Relaxed surfaces of Y5ThN4 (C2/m)

Miller indices refer to the conventional cell with roughly a = 15.3 Å, b = 3.5 Å, c = 7.1 Å, beta = 103.4°. A slab's termination, or an adsorbate's site, needn't be the most stable one. Unless it was free, the lattice is the bulk crystal's, which may come from another functional.

A (11-2) slab (20 N, 5 Th and 25 Y atoms), relaxed in r2SCAN:
50
Lattice="7.8869 0 0 3.1564 9.5445 0 0 0 25.8626" pbc="T T F"
Y 3.877 4.113 7.806
Y 7.123 5.629 7.842
Th 10.231 7.109 7.928
Y 5.558 0.622 8.012
N 1.629 4.732 7.985
N 4.776 6.261 8.015
N 7.868 7.843 7.995
Y 5.506 8.58 8.031
N 10.981 9.453 7.997
Y 0.802 2.345 8.063
N 0.789 2.365 10.332
N 2.363 7.034 10.28
N 5.459 0.731 10.377
Y 1.58 4.693 10.446
Y 4.742 6.374 10.375
Y 7.889 7.957 10.372
N 5.572 8.623 10.39
Y 3.141 1.411 10.473
Y 6.316 2.99 10.497
Th 3.16 9.469 10.458
Y 5.533 0.759 12.83
Y 5.484 8.736 12.831
N 3.213 1.442 12.941
Th 0.786 2.261 12.931
N 6.247 3.081 12.921
N 1.582 4.707 12.851
Y 2.365 7.034 12.931
Y 3.927 3.764 13.033
Y 7.132 5.332 13.032
N 3.147 9.36 13.012
Y 3.144 1.533 15.365
Y 6.319 3.112 15.39
Th 1.569 4.599 15.404
Y 3.149 9.374 15.416
N 0.784 2.158 15.531
N 4 3.792 15.486
N 7.044 5.444 15.472
Y 4.727 6.111 15.491
Y 7.874 7.693 15.488
N 2.366 7.033 15.583
Y 0.771 2.178 17.8
Y 7.11 5.487 17.831
N 7.84 7.807 17.848
Y 3.902 3.901 17.851
N 1.635 4.615 17.866
N 4.748 6.225 17.868
Th 2.385 6.958 17.934
N 3.1 9.335 17.878
Y 5.493 8.439 18.021
Y 5.582 0.41 18.057

A (100) slab (8 N, 2 Th and 10 Y atoms), relaxed in r2SCAN:
20
Lattice="3.526 0 0 0 7.1645 0 0 0 28.2135" pbc="T T F"
N 0 0.097 7.897
Y 1.763 1.736 7.945
Y 1.763 5.635 7.925
N 1.763 1.94 10.313
Y 0 3.695 10.317
N 1.763 5.425 10.278
Th 0 0.101 10.391
Y 1.763 1.785 12.797
N 0 0.124 12.93
Y 1.763 5.615 12.877
Y 0 0.018 15.337
N 1.763 5.509 15.284
Y 0 3.848 15.417
Th 1.763 5.532 17.823
N 0 0.208 17.936
Y 1.763 1.937 17.897
N 0 3.692 17.9
Y 0 3.896 20.268
N 1.763 5.535 20.316
Y 0 7.162 20.288

A (001) slab (8 N, 2 Th and 10 Y atoms), relaxed in r2SCAN with the first 7 atoms held:
20
Lattice="3.526 0 0 1.763 7.6873 0 0 0 28.2703" pbc="T T F"
N 1.763 1.198 11.792
Y 3.526 6.492 12.175
Y 3.526 1.621 13.482
Y 1.763 4.438 14.789
N 1.763 2.044 15.171
Y 3.526 7.298 15.925
N 3.526 4.913 16.37
Y 1.763 2.719 7.769
N 1.763 0.576 8.486
Y 3.526 5.821 8.765
N 3.526 3.289 9.293
Th 3.526 0.859 10.021
N 1.763 6.071 10.495
Y 1.763 3.753 10.943
Th 3.526 2.413 16.976
N 1.763 7.624 17.626
Y 1.763 5.253 17.985
N 1.763 2.851 18.829
Y 1.763 0.404 19.236
Y 3.526 3.299 20.223

A (201) slab (12 N, 3 Th and 15 Y atoms), relaxed in r2SCAN with the first 10 atoms held:
30
Lattice="3.526 0 0 1.763 11.6339 0 0 0 28.5983" pbc="T T F"
Th 3.526 8.225 12.421
Y 1.763 5.341 13.277
N 1.763 9.615 13.629
Y 3.526 2.37 14.083
N 3.526 6.6 14.39
Y 3.526 10.966 14.727
N 1.763 3.699 15.064
Y 1.763 7.929 15.371
N 3.526 0.684 15.825
Y 3.526 4.958 16.177
Th 3.526 2.84 8.004
Y 3.526 11.506 8.689
N 1.763 4.011 9.142
Y 1.763 8.476 9.456
N 3.526 1.168 9.767
Y 3.526 5.474 10.153
N 3.526 9.841 10.426
Y 1.763 2.381 10.866
N 1.763 6.824 11.184
Y 1.763 11.093 11.551
Th 1.763 2.084 17.029
Y 1.763 10.918 17.884
N 3.526 6.129 18.237
N 3.526 3.279 18.253
Y 3.526 8.214 18.656
Y 1.763 4.915 19.012
N 1.763 0.547 19.083
N 1.763 9.449 19.753
Y 3.526 1.886 20.055
Y 3.526 10.614 20.774

A (201) slab (24 N, 6 Th and 30 Y atoms), relaxed in r2SCAN:
60
Lattice="7.052 0 0 1.763 11.6339 0 0 0 29.4539" pbc="T T F"
Th 7.054 3.176 8.066
Y 3.561 11.463 8.737
Y 7.017 11.458 8.737
N 1.549 4.068 9.305
N 5.504 4.068 9.299
Y 1.766 8.506 9.399
Y 5.284 8.499 9.402
N 7.056 1.315 9.605
N 3.524 0.986 9.879
Y 3.526 5.372 9.908
Y 7.052 5.581 10.264
N 3.519 9.847 10.412
N 7.061 9.858 10.42
Y 1.833 2.388 10.813
Y 5.216 2.389 10.806
N 5.247 6.846 11.178
N 1.802 6.854 11.17
Y 1.766 11.081 11.576
Y 5.288 11.071 11.608
Th 3.522 8.183 12.358
Th 7.056 8.237 12.409
Y 1.767 5.336 13.275
Y 5.285 5.337 13.269
N 1.758 9.622 13.612
N 5.295 9.599 13.638
Y 3.53 2.365 14.124
Y 7.049 2.359 14.103
N 3.522 6.591 14.374
N 7.057 6.595 14.384
Y 3.526 10.958 14.716
Y 7.052 10.975 14.738
N 1.758 3.704 15.07
N 5.293 3.708 15.08
Y 5.285 7.934 15.33
Y 1.766 7.94 15.351
N 3.52 0.7 15.816
N 7.057 0.677 15.842
Y 3.53 4.962 16.185
Y 7.048 4.963 16.179
Th 1.759 2.062 17.045
Th 5.293 2.116 17.096
Y 5.29 10.862 17.846
Y 1.761 10.852 17.878
N 7.013 3.445 18.284
N 3.568 3.453 18.276
Y 3.599 7.91 18.648
Y 6.982 7.911 18.641
N 1.754 0.441 19.034
N 5.296 0.452 19.042
Y 1.763 4.718 19.19
Y 5.289 4.927 19.546
N 5.291 9.313 19.575
N 1.759 8.984 19.849
Y 3.531 1.8 20.052
Y 7.049 1.793 20.055
N 7.266 6.231 20.148
N 3.311 6.231 20.155
Y 3.561 10.475 20.717
Y 7.017 10.47 20.717
Th 1.761 7.123 21.388

A (60-1) slab (20 N, 5 Th and 25 Y atoms), relaxed in r2SCAN with the first 21 atoms held:
50
Lattice="3.526 0 0 1.763 21.1256 0 0 0 29.3379" pbc="T T F"
Y 3.526 6.699 12.244
Y 1.763 12.48 12.671
N 1.763 5.082 12.889
Y 3.526 18.435 13.118
N 3.526 10.976 13.353
Th 3.526 3.35 13.514
N 1.763 16.849 13.675
Y 1.763 9.39 13.91
N 1.763 1.618 14.139
Y 3.526 15.345 14.357
Y 0 0 14.784
Y 1.763 5.781 15.21
N 3.526 19.508 15.428
Y 3.526 11.736 15.657
N 3.526 4.277 15.892
Th 1.763 17.776 16.053
N 1.763 10.15 16.214
Y 1.763 2.691 16.449
N 3.526 16.044 16.678
Y 3.526 8.646 16.896
Y 1.763 14.426 17.323
Y 1.763 10.642 8.142
N 1.763 17.884 8.216
Th 3.526 16.522 8.333
N 3.526 9.1 8.697
Y 1.763 7.613 9.313
N 1.763 14.986 9.331
Y 3.526 13.333 9.64
Y 1.763 19.045 10.023
N 1.763 11.729 10.247
Y 1.763 4.062 10.669
N 3.526 17.54 10.738
Th 3.526 10.04 11.01
N 3.526 2.549 11.195
Y 1.763 16.023 11.402
N 1.763 8.286 11.585
Y 1.763 0.998 11.721
Y 3.526 20.143 17.86
N 3.526 12.857 17.973
Y 3.526 5.008 18.161
N 1.763 18.583 18.373
Th 1.763 11.105 18.57
N 1.763 3.409 18.73
Y 3.526 17.073 18.898
N 3.526 9.393 19.308
Y 3.526 2.087 19.401
Y 1.763 7.986 19.962
Y 3.526 13.541 20.252
N 1.763 12.095 20.872
Y 3.526 10.547 21.441

A (203) slab (20 N, 5 Th and 25 Y atoms), relaxed in r2SCAN with the first 21 atoms held:
50
Lattice="3.526 0 0 1.763 25.6506 0 0 0 27.6773" pbc="T T F"
N 3.526 22.207 11.786
Y 1.763 10.856 11.993
N 1.763 25.156 12.2
Y 3.526 13.922 12.484
N 1.763 2.592 12.574
Y 1.763 16.984 12.8
Th 3.526 19.983 13.039
Y 1.763 22.981 13.277
N 3.526 11.722 13.504
Y 1.763 0.393 13.593
N 1.763 14.809 13.877
Y 3.526 3.459 14.084
N 3.526 17.758 14.292
Y 1.763 6.524 14.576
N 1.763 20.845 14.665
Y 3.526 9.586 14.891
Th 1.763 12.585 15.13
Y 3.526 15.584 15.369
N 1.763 4.325 15.595
Y 1.763 18.646 15.684
N 3.526 7.412 15.968
Y 1.763 25.559 8.063
Y 1.763 2.904 8.194
Y 3.526 5.966 8.628
N 1.763 0.735 9.289
N 3.526 3.906 9.625
N 1.763 6.637 9.921
Y 3.526 18.289 10.116
Y 1.763 21.319 10.321
Y 3.526 24.365 10.752
Th 3.526 1.696 10.932
Y 1.763 4.637 11.159
N 3.526 9.813 11.222
Y 3.526 7.777 11.313
N 1.763 19.065 11.352
Y 3.526 21.751 16.15
N 1.763 10.413 16.438
N 3.526 13.192 16.53
Y 1.763 24.915 16.623
Y 1.763 2.177 17.032
Th 3.526 5.179 17.179
Y 1.763 8.152 17.597
N 1.763 22.758 17.625
Y 3.526 11.353 17.768
N 3.526 25.639 18.104
N 3.526 3.054 18.552
N 1.763 5.9 18.572
Th 3.526 23.451 19.121
Y 3.526 0.871 19.578
Y 1.763 4.061 19.84
